Relaxed structures from a DFT study of Ga on As's site at the Ga core of the 30° Shockley partial in GaAs (F-43m)

They can include metastable forms and reference structures, such as a clean host or a free molecule. Learned potentials proposed many of the starting structures, and made any amorphous part.

The defect in the perfect supercell (As287Ga289, charge -2), relaxed in r2SCAN:
576
Lattice="20.8284 -19.6372 0 20.8284 19.6372 0 0 0 16.0337" pbc="T T T"
As 20.827 -17.183 -0.001
Ga 23.137 -16.365 0
As 16.198 -13.908 0.001
As 23.14 -13.91 0
Ga 18.511 -13.091 0
Ga 25.454 -13.089 0
As 11.57 -10.635 0
As 18.512 -10.636 0
As 25.455 -10.636 0.001
Ga 13.884 -9.818 -0.001
Ga 20.827 -9.818 0
As 13.884 -7.362 0
As 20.827 -7.364 0
As 27.776 -7.362 0
Ga 9.255 -6.543 -0.001
Ga 16.198 -6.545 0
Ga 23.144 -6.546 -0.001
As 9.257 -4.088 -0.001
As 16.198 -4.09 -0.001
As 23.141 -4.092 -0.001
As 30.085 -4.078 0.022
Ga 4.626 -3.272 -0.001
Ga 11.57 -3.269 -0.001
Ga 18.514 -3.274 -0.001
As 4.627 -0.817 -0.001
As 11.571 -0.815 -0.001
As 18.516 -0.82 -0.001
As 25.464 -0.821 -0.001
As 32.386 -0.822 0.023
Ga 6.939 0.003 0
Ga 13.886 0.004 -0.001
Ga 20.833 -0.002 -0.001
Ga 41.646 -0.004 0.001
As 27.776 2.45 -0.001
As 34.712 2.449 0
As 6.941 2.456 0
As 13.887 2.457 -0.001
As 20.831 2.453 -0.001
Ga 9.256 3.278 0
Ga 16.203 3.275 -0.001
Ga 23.148 3.271 -0.001
As 9.257 5.728 -0.001
As 16.202 5.725 -0.001
As 23.145 5.726 -0.001
As 30.085 5.73 -0.001
Ga 25.459 6.545 -0.001
Ga 32.4 6.545 -0.001
Ga 11.572 6.557 0
Ga 18.514 6.55 -0.001
As 25.457 9.001 -0.001
Ga 13.897 9.823 0.016
Ga 20.824 9.822 -0.001
Ga 27.77 9.822 -0.001
As 27.77 12.277 -0.001
Ga 16.177 13.107 0.002
Ga 23.136 13.092 0
As 23.144 15.547 -0.001
Ga 18.515 16.352 0.016
Ga 19.663 -16.37 2.003
As 19.668 -13.912 2.004
As 26.615 -13.907 2.004
Ga 15.04 -13.091 2.004
Ga 21.981 -13.093 2.004
As 15.041 -10.635 2.005
As 21.982 -10.638 2.005
As 28.933 -10.631 2.002
Ga 10.413 -9.817 2.003
Ga 17.355 -9.818 2.004
Ga 24.297 -9.818 2.004
Ga 31.25 -9.803 1.997
As 10.413 -7.361 2.003
As 17.355 -7.363 2.004
As 24.298 -7.365 2.005
As 31.251 -7.354 1.994
Ga 12.727 -6.544 2.003
Ga 19.671 -6.547 2.004
Ga 26.616 -6.546 2
Ga 33.575 -6.53 1.984
As 5.787 -4.088 2.003
As 12.728 -4.089 2.003
As 19.669 -4.092 2.003
As 26.595 -4.092 2.014
As 33.54 -4.079 2.007
Ga 8.099 -3.27 2.004
Ga 15.041 -3.271 2.003
Ga 21.986 -3.275 2.003
Ga 28.916 -3.285 1.997
Ga 35.862 -3.296 1.985
As 1.158 -0.819 2.004
As 8.1 -0.816 2.004
As 15.043 -0.817 2.003
As 21.988 -0.82 2.003
As 28.933 -0.822 2.007
As 35.864 -0.83 1.994
Ga 3.467 0.001 2.004
Ga 10.413 0.004 2.004
Ga 17.359 0 2.003
Ga 24.307 -0.005 2.002
Ga 31.249 0.016 1.997
Ga 38.172 -0.013 1.997
As 38.181 2.448 2.002
As 3.471 2.456 2.004
As 10.415 2.457 2.004
As 17.36 2.452 2.003
As 24.304 2.452 2.003
As 31.236 2.472 2.014
Ga 5.784 3.277 2.004
Ga 12.729 3.278 2.005
Ga 19.674 3.273 2.003
Ga 26.621 3.268 2.002
Ga 33.556 3.27 2
As 12.731 5.728 2.004
As 19.673 5.727 2.003
As 26.616 5.726 2.003
As 33.556 5.729 2.005
Ga 15.05 6.539 2.011
Ga 21.987 6.546 2.003
Ga 28.929 6.548 2.003
Ga 8.102 6.554 2.002
As 15.052 8.982 2.013
As 21.986 9 2.002
As 28.927 9.004 2.003
Ga 17.357 9.823 2.006
Ga 24.299 9.819 2.003
As 17.356 12.273 1.999
As 24.3 12.274 2.003
Ga 19.667 13.09 2.006
Ga 26.611 13.095 2.003
As 19.691 15.544 2.013
Ga 21.994 16.362 2.011
As 20.825 -17.185 4.008
Ga 23.138 -16.365 4.008
As 16.196 -13.913 4.008
As 23.141 -13.909 4.008
Ga 18.509 -13.095 4.008
Ga 25.456 -13.088 4.008
As 11.569 -10.634 4.009
As 18.511 -10.639 4.008
As 25.459 -10.634 4.008
Ga 13.883 -9.818 4.008
Ga 20.825 -9.82 4.009
Ga 27.776 -9.812 4.006
As 13.883 -7.362 4.008
As 20.826 -7.366 4.009
As 27.776 -7.359 4.006
Ga 9.256 -6.542 4.007
Ga 16.198 -6.545 4.008
Ga 23.142 -6.547 4.008
Ga 30.098 -6.54 3.999
As 9.259 -4.088 4.007
As 16.197 -4.091 4.007
As 23.132 -4.092 4.012
As 30.088 -4.086 4.005
As 37.029 -4.092 4.003
Ga 4.633 -3.271 4.011
Ga 11.572 -3.269 4.008
Ga 18.512 -3.275 4.006
Ga 25.448 -3.277 4.013
Ga 32.418 -3.286 4.007
As 4.63 -0.816 4.008
As 11.572 -0.816 4.008
As 18.516 -0.821 4.007
As 25.458 -0.82 4.01
As 32.395 -0.822 4.005
As 39.338 -0.823 4.005
Ga 6.942 0.004 4.008
Ga 13.887 0.003 4.008
Ga 20.831 -0.002 4.007
Ga 27.779 -0.006 4.005
Ga 34.712 -0.015 3.999
As 34.71 2.448 4.006
As 6.944 2.458 4.008
As 13.888 2.455 4.008
As 20.831 2.453 4.007
As 27.772 2.454 4.01
Ga 9.258 3.28 4.008
Ga 16.205 3.268 4.011
Ga 23.147 3.271 4.006
Ga 30.085 3.283 4.013
Ga 37.022 3.264 4.006
As 9.259 5.732 4.008
As 16.207 5.718 4.013
As 23.145 5.726 4.006
As 30.081 5.738 4.012
Ga 18.518 6.546 4.009
Ga 25.459 6.545 4.007
Ga 32.399 6.546 4.008
Ga 11.575 6.555 4.007
As 11.575 9.006 4.005
As 18.519 8.998 4.008
As 25.458 9.001 4.007
Ga 13.894 9.824 4.007
Ga 20.831 9.818 4.009
Ga 27.77 9.823 4.006
As 13.886 12.273 4.002
As 20.832 12.271 4.008
As 27.771 12.278 4.007
Ga 16.2 13.091 4.006
Ga 23.142 13.091 4.009
As 23.154 15.546 4.013
Ga 18.512 16.356 4.007
Ga 20.821 19.632 4.007
Ga 19.665 -16.37 6.012
As 19.668 -13.912 6.012
As 26.615 -13.906 6.012
Ga 15.039 -13.096 6.012
Ga 21.982 -13.092 6.012
As 15.039 -10.638 6.012
As 21.985 -10.637 6.012
As 28.932 -10.631 6.012
Ga 10.413 -9.815 6.012
Ga 17.353 -9.82 6.012
Ga 24.301 -9.817 6.012
As 10.413 -7.36 6.012
As 17.353 -7.365 6.012
As 24.301 -7.363 6.012
As 31.247 -7.358 6.012
Ga 12.727 -6.543 6.012
Ga 19.668 -6.548 6.012
Ga 26.62 -6.544 6.012
Ga 33.569 -6.546 6.012
As 5.794 -4.089 6.012
As 12.728 -4.089 6.012
As 19.662 -4.093 6.012
As 26.613 -4.09 6.013
As 33.559 -4.093 6.013
Ga 8.104 -3.269 6.012
Ga 15.042 -3.271 6.012
Ga 21.975 -3.275 6.013
Ga 28.938 -3.281 6.013
Ga 35.875 -3.284 6.012
As 1.156 -0.819 6.012
As 8.102 -0.814 6.012
As 15.044 -0.818 6.012
As 21.985 -0.82 6.012
As 28.931 -0.821 6.012
As 35.866 -0.824 6.012
Ga 3.467 0 6.012
Ga 10.415 0.005 6.012
Ga 17.361 -0.005 6.012
Ga 24.302 -0.002 6.012
Ga 31.252 -0.007 6.012
Ga 38.179 -0.011 6.012
As 17.363 2.446 6.012
As 38.181 2.449 6.012
As 3.47 2.456 6.012
As 10.416 2.459 6.012
As 24.3 2.454 6.013
As 31.239 2.455 6.012
Ga 5.784 3.277 6.012
Ga 12.731 3.279 6.012
Ga 19.676 3.271 6.012
Ga 26.617 3.272 6.012
Ga 33.556 3.265 6.012
As 12.731 5.731 6.012
As 19.676 5.724 6.012
As 26.614 5.729 6.012
As 33.554 5.725 6.012
Ga 15.048 6.548 6.012
Ga 21.99 6.544 6.012
Ga 8.102 6.554 6.012
Ga 28.925 6.557 6.012
As 15.047 8.998 6.012
As 21.99 8.997 6.012
As 28.925 9.011 6.012
Ga 10.422 9.828 6.012
Ga 17.36 9.82 6.012
Ga 24.302 9.818 6.012
As 17.359 12.272 6.012
As 24.303 12.273 6.012
Ga 19.671 13.089 6.012
Ga 26.614 13.094 6.012
As 19.675 15.544 6.012
Ga 21.985 16.362 6.012
As 20.825 -17.185 8.017
Ga 23.138 -16.365 8.017
As 16.196 -13.913 8.017
As 23.141 -13.909 8.017
Ga 18.509 -13.095 8.017
Ga 25.456 -13.088 8.017
As 11.569 -10.634 8.016
As 18.511 -10.639 8.016
As 25.459 -10.634 8.017
Ga 13.883 -9.818 8.016
Ga 20.825 -9.82 8.016
Ga 27.776 -9.812 8.019
As 13.883 -7.362 8.016
As 20.826 -7.365 8.016
As 27.776 -7.359 8.018
Ga 9.256 -6.542 8.017
Ga 16.198 -6.545 8.017
Ga 23.142 -6.547 8.016
Ga 30.098 -6.54 8.025
As 9.259 -4.088 8.018
As 16.197 -4.091 8.017
As 23.132 -4.092 8.012
As 30.088 -4.086 8.02
As 37.029 -4.092 8.021
Ga 4.633 -3.271 8.014
Ga 11.572 -3.269 8.017
Ga 18.511 -3.275 8.018
Ga 25.448 -3.277 8.012
Ga 32.419 -3.287 8.02
As 4.63 -0.816 8.016
As 11.572 -0.816 8.017
As 18.515 -0.821 8.018
As 25.458 -0.82 8.015
As 32.395 -0.822 8.02
As 39.338 -0.823 8.019
Ga 6.942 0.004 8.016
Ga 13.887 0.003 8.016
Ga 20.831 -0.002 8.018
Ga 27.779 -0.006 8.02
Ga 34.712 -0.015 8.025
As 34.71 2.448 8.018
As 6.944 2.458 8.016
As 13.888 2.455 8.016
As 20.831 2.453 8.018
As 27.772 2.454 8.015
Ga 9.258 3.28 8.017
Ga 16.205 3.268 8.014
Ga 23.147 3.271 8.018
Ga 30.085 3.283 8.012
Ga 37.023 3.264 8.019
As 9.259 5.732 8.017
As 16.207 5.717 8.012
As 23.145 5.726 8.018
As 30.081 5.738 8.012
Ga 18.518 6.546 8.015
Ga 25.459 6.545 8.018
Ga 32.399 6.546 8.016
Ga 11.575 6.555 8.017
As 11.575 9.006 8.019
As 18.519 8.998 8.016
As 25.458 9.001 8.018
Ga 13.894 9.824 8.018
Ga 20.831 9.818 8.015
Ga 27.77 9.823 8.018
As 13.886 12.273 8.022
As 20.832 12.271 8.016
As 27.771 12.278 8.018
Ga 16.2 13.091 8.018
Ga 23.143 13.091 8.015
As 23.154 15.546 8.012
Ga 18.512 16.356 8.017
Ga 20.821 19.632 8.017
Ga 19.663 -16.37 10.022
As 19.668 -13.912 10.021
As 26.615 -13.907 10.021
Ga 15.04 -13.091 10.021
Ga 21.981 -13.093 10.021
As 15.041 -10.635 10.02
As 21.983 -10.638 10.02
As 28.933 -10.631 10.023
Ga 10.413 -9.817 10.021
Ga 17.355 -9.818 10.02
Ga 24.298 -9.818 10.021
Ga 31.25 -9.803 10.028
As 10.413 -7.361 10.021
As 17.355 -7.363 10.02
As 24.298 -7.365 10.02
As 31.251 -7.354 10.031
Ga 12.727 -6.544 10.021
Ga 19.671 -6.547 10.021
Ga 26.616 -6.545 10.024
Ga 33.575 -6.53 10.04
As 5.787 -4.088 10.021
As 12.728 -4.089 10.021
As 19.669 -4.092 10.021
As 26.596 -4.092 10.011
As 33.54 -4.08 10.019
Ga 8.099 -3.27 10.021
Ga 15.041 -3.271 10.022
Ga 21.986 -3.275 10.021
Ga 28.917 -3.285 10.029
Ga 35.862 -3.296 10.04
As 1.158 -0.819 10.021
As 8.1 -0.816 10.021
As 15.043 -0.817 10.021
As 21.988 -0.82 10.021
As 28.933 -0.822 10.018
As 35.864 -0.83 10.031
Ga 3.467 0.001 10.02
Ga 10.413 0.004 10.02
Ga 17.359 0 10.021
Ga 24.307 -0.005 10.023
Ga 31.249 0.015 10.027
Ga 38.173 -0.013 10.028
As 38.181 2.448 10.023
As 3.471 2.456 10.02
As 10.415 2.457 10.02
As 17.36 2.452 10.021
As 24.304 2.452 10.021
As 31.236 2.472 10.011
Ga 5.784 3.277 10.021
Ga 12.729 3.278 10.02
Ga 19.674 3.273 10.022
Ga 26.621 3.268 10.023
Ga 33.556 3.27 10.024
As 12.731 5.728 10.021
As 19.673 5.727 10.022
As 26.616 5.726 10.021
As 33.556 5.729 10.02
Ga 15.05 6.539 10.013
Ga 21.987 6.546 10.022
Ga 28.929 6.548 10.022
Ga 8.102 6.554 10.022
As 15.052 8.982 10.011
As 21.986 9 10.022
As 28.927 9.004 10.021
Ga 17.357 9.822 10.018
Ga 24.299 9.819 10.021
As 17.356 12.273 10.025
As 24.3 12.274 10.022
Ga 19.667 13.09 10.018
Ga 26.611 13.095 10.021
As 19.692 15.544 10.011
Ga 21.994 16.362 10.013
As 20.827 -17.183 12.025
Ga 23.137 -16.365 12.024
As 16.198 -13.908 12.024
As 23.14 -13.91 12.024
Ga 18.511 -13.091 12.025
Ga 25.454 -13.089 12.025
As 11.57 -10.635 12.025
As 18.512 -10.636 12.024
As 25.455 -10.636 12.024
Ga 13.884 -9.818 12.025
Ga 20.827 -9.818 12.025
Ga 27.771 -9.813 12.027
As 13.884 -7.362 12.025
As 20.827 -7.364 12.025
As 27.776 -7.362 12.025
Ga 9.255 -6.543 12.025
Ga 16.199 -6.545 12.025
Ga 23.144 -6.546 12.025
Ga 30.097 -6.529 12.046
As 9.257 -4.088 12.025
As 16.198 -4.09 12.025
As 23.141 -4.092 12.025
As 30.088 -4.078 12.004
As 37.05 -4.08 12.036
Ga 4.626 -3.272 12.025
Ga 11.57 -3.269 12.025
Ga 18.514 -3.274 12.025
Ga 25.461 -3.279 12.028
As 4.627 -0.817 12.025
As 11.571 -0.815 12.025
As 18.516 -0.82 12.025
As 25.464 -0.821 12.025
As 32.387 -0.822 12.002
As 39.341 -0.823 12.029
Ga 6.939 0.003 12.025
Ga 13.886 0.004 12.025
Ga 20.833 -0.002 12.025
Ga 27.787 -0.011 12.029
Ga 34.701 -0.017 12.046
Ga 41.646 -0.004 12.024
As 27.776 2.45 12.025
As 34.712 2.449 12.024
As 6.941 2.456 12.025
As 13.887 2.457 12.025
As 20.832 2.453 12.025
Ga 9.256 3.278 12.024
Ga 16.203 3.275 12.025
Ga 23.148 3.271 12.026
Ga 30.092 3.272 12.028
Ga 37.022 3.27 12.027
As 9.257 5.728 12.025
As 16.202 5.725 12.025
As 23.145 5.726 12.026
As 30.084 5.731 12.025
Ga 25.459 6.545 12.026
Ga 32.4 6.545 12.025
Ga 11.572 6.557 12.024
Ga 18.514 6.55 12.025
As 11.575 9.003 12.029
As 18.512 9.002 12.026
As 25.457 9.001 12.026
Ga 13.898 9.823 12.009
Ga 20.824 9.822 12.025
Ga 27.77 9.822 12.025
As 13.88 12.25 12.038
As 20.825 12.275 12.026
As 27.77 12.277 12.025
Ga 16.177 13.107 12.022
Ga 23.136 13.092 12.025
As 23.144 15.547 12.025
Ga 18.515 16.352 12.008
Ga 32.446 -3.303 12.102
Ga 19.672 -16.355 14.029
As 19.674 -13.901 14.029
As 26.606 -13.917 14.029
Ga 15.04 -13.093 14.029
Ga 21.986 -13.086 14.029
As 28.915 -10.653 14.029
As 15.041 -10.636 14.029
As 21.986 -10.633 14.029
Ga 10.413 -9.817 14.029
Ga 17.355 -9.819 14.029
Ga 24.301 -9.815 14.029
Ga 31.224 -9.814 14.029
As 10.413 -7.361 14.029
As 17.355 -7.363 14.029
As 24.301 -7.362 14.029
As 31.254 -7.387 14.029
Ga 12.727 -6.543 14.029
Ga 19.671 -6.546 14.029
Ga 26.62 -6.544 14.029
Ga 33.555 -6.454 14.028
As 5.786 -4.088 14.029
As 12.728 -4.088 14.029
As 19.669 -4.092 14.029
As 26.62 -4.09 14.029
Ga 33.557 -4.09 14.032
Ga 8.098 -3.27 14.029
Ga 15.042 -3.271 14.029
Ga 21.986 -3.275 14.029
Ga 28.953 -3.294 14.029
Ga 35.789 -3.307 14.029
As 1.152 -0.821 14.029
As 8.099 -0.815 14.029
As 15.043 -0.817 14.029
As 21.989 -0.82 14.029
As 28.943 -0.828 14.029
As 35.895 -0.825 14.029
Ga 3.462 -0.003 14.029
Ga 10.413 0.005 14.029
Ga 17.359 0 14.029
Ga 24.308 -0.005 14.029
Ga 31.271 -0.015 14.029
Ga 38.173 0.014 14.029
As 3.466 2.451 14.029
As 10.414 2.458 14.029
As 17.36 2.453 14.029
As 24.305 2.452 14.029
As 31.243 2.45 14.029
As 38.195 2.471 14.029
Ga 5.778 3.269 14.029
Ga 12.729 3.281 14.029
Ga 19.674 3.274 14.029
Ga 26.622 3.268 14.029
Ga 33.557 3.267 14.029
As 12.729 5.731 14.029
As 19.672 5.728 14.029
As 26.616 5.726 14.029
As 33.556 5.727 14.029
Ga 8.09 6.54 14.029
Ga 21.986 6.547 14.029
Ga 28.93 6.548 14.029
Ga 15.045 6.555 14.029
As 15.04 9 14.029
As 21.985 9.001 14.029
As 28.927 9.004 14.029
Ga 17.349 9.831 14.029
Ga 24.298 9.82 14.029
As 17.345 12.281 14.029
As 24.298 12.275 14.029
Ga 19.655 13.095 14.029
Ga 26.61 13.094 14.029
As 19.669 15.548 14.029
Ga 21.977 16.36 14.029
Ga 27.771 -9.813 16.031
Ga 30.097 -6.529 16.012
As 37.05 -4.079 16.022
Ga 25.461 -3.279 16.031
Ga 32.443 -3.303 15.96
As 39.341 -0.823 16.029
Ga 27.788 -0.011 16.029
Ga 34.701 -0.017 16.012
Ga 30.092 3.272 16.031
Ga 37.022 3.27 16.031
As 11.575 9.003 16.029
As 18.512 9.002 16.032
As 13.879 12.25 16.019
As 20.825 12.275 16.032
